Relaxed crystal structures

Ba2MnReO6 (R-3m), relaxed in r2SCAN:
{"group": "R-3m", "cell": {"a": 5.812, "c": 28.442}, "sites": [["Ba", "6c", 0, 0, 0.2869], ["Ba", "6c", 0, 0, 0.1303], ["Mn", "3a", 0, 0, 0], ["Mn", "3b", 0, 0, 0.5], ["Re", "6c", 0, 0, 0.4113], ["O", "18h", 0.4844, 0.5156, 0.1252], ["O", "18h", 0.4929, 0.5071, 0.2907]]}
